Relaxed point defects in V2N (P-31m)

Each is one defect in a periodic cell, named by the atoms that it adds and removes. Nearby atoms may have rearranged, and its site needn't be the most stable one. Unless it was free, the lattice is the bulk crystal's, which may come from another functional.

Pd in place of one V atom (N24PdV47), relaxed in PBEsol:
72
Lattice="-9.6974 0 0 4.8487 -8.3982 0 -2.4244 4.1991 8.9845" pbc="T T T"
N -2.426 -4.202 0.008
N 2.422 -4.195 0.009
N -4.874 0.001 0.027
Pd -8.024 0 0.955
V -0.819 -6.971 1.15
V 4.027 -7 1.085
V -3.216 -5.629 1.115
V 1.621 -5.604 1.115
V -5.631 -4.215 1.106
V -0.781 -4.183 1.104
V -8.065 -2.768 1.116
V -3.227 -2.794 1.114
V -0.82 -1.4 1.086
V -3.236 0 1.103
V -5.666 -1.426 1.151
N 2.429 -7.003 2.237
N -4.836 -5.626 2.238
N 0.014 -2.772 2.24
N -2.419 -1.395 2.237
N -2.38 -6.906 2.34
N 0.021 -5.581 2.252
N -4.828 -2.818 2.251
N -7.228 -1.492 2.341
V -6.445 -5.62 3.377
V -1.541 -5.562 3.433
V -4.036 -4.216 3.377
V 0.816 -4.182 3.376
V -6.393 -2.836 3.431
V -1.595 -2.779 3.378
V -8.838 -1.421 3.412
V -4.021 -1.411 3.386
V -6.458 0 3.363
V -1.613 0 3.369
V -8.839 1.424 3.411
V -4.02 1.408 3.387
N -2.426 -4.18 4.5
N 2.425 -4.219 4.503
N -9.69 0.003 4.488
N -4.851 -0.003 4.489
V -3.246 -5.6 5.605
V 1.596 -5.617 5.598
V -5.655 -4.209 5.613
V -0.809 -4.19 5.609
V -3.247 -2.782 5.6
V 1.597 -2.799 5.603
V -5.675 -1.416 5.596
V -0.825 -1.396 5.596
V -8.084 -0.002 5.625
V -3.234 0.002 5.605
V -5.684 1.406 5.588
V -0.817 1.406 5.604
N -4.861 -2.793 6.735
N -0.026 -2.78 6.726
N -7.287 -1.401 6.739
N -2.434 -1.393 6.737
N -7.283 1.398 6.743
N -2.439 1.395 6.735
N -9.708 2.789 6.741
N -4.877 2.785 6.721
V -3.982 -4.197 7.802
V 0.701 -4.2 7.839
V -6.497 -2.799 7.855
V -1.633 -2.777 7.884
V -4.051 -1.405 7.872
V 0.797 -1.407 7.872
V -6.485 0 7.885
V -1.633 0 7.883
V -8.898 1.407 7.876
V -4.053 1.405 7.867
V -6.48 2.779 7.886
V -1.65 2.795 7.855
N 2.32 -4.2 8.909
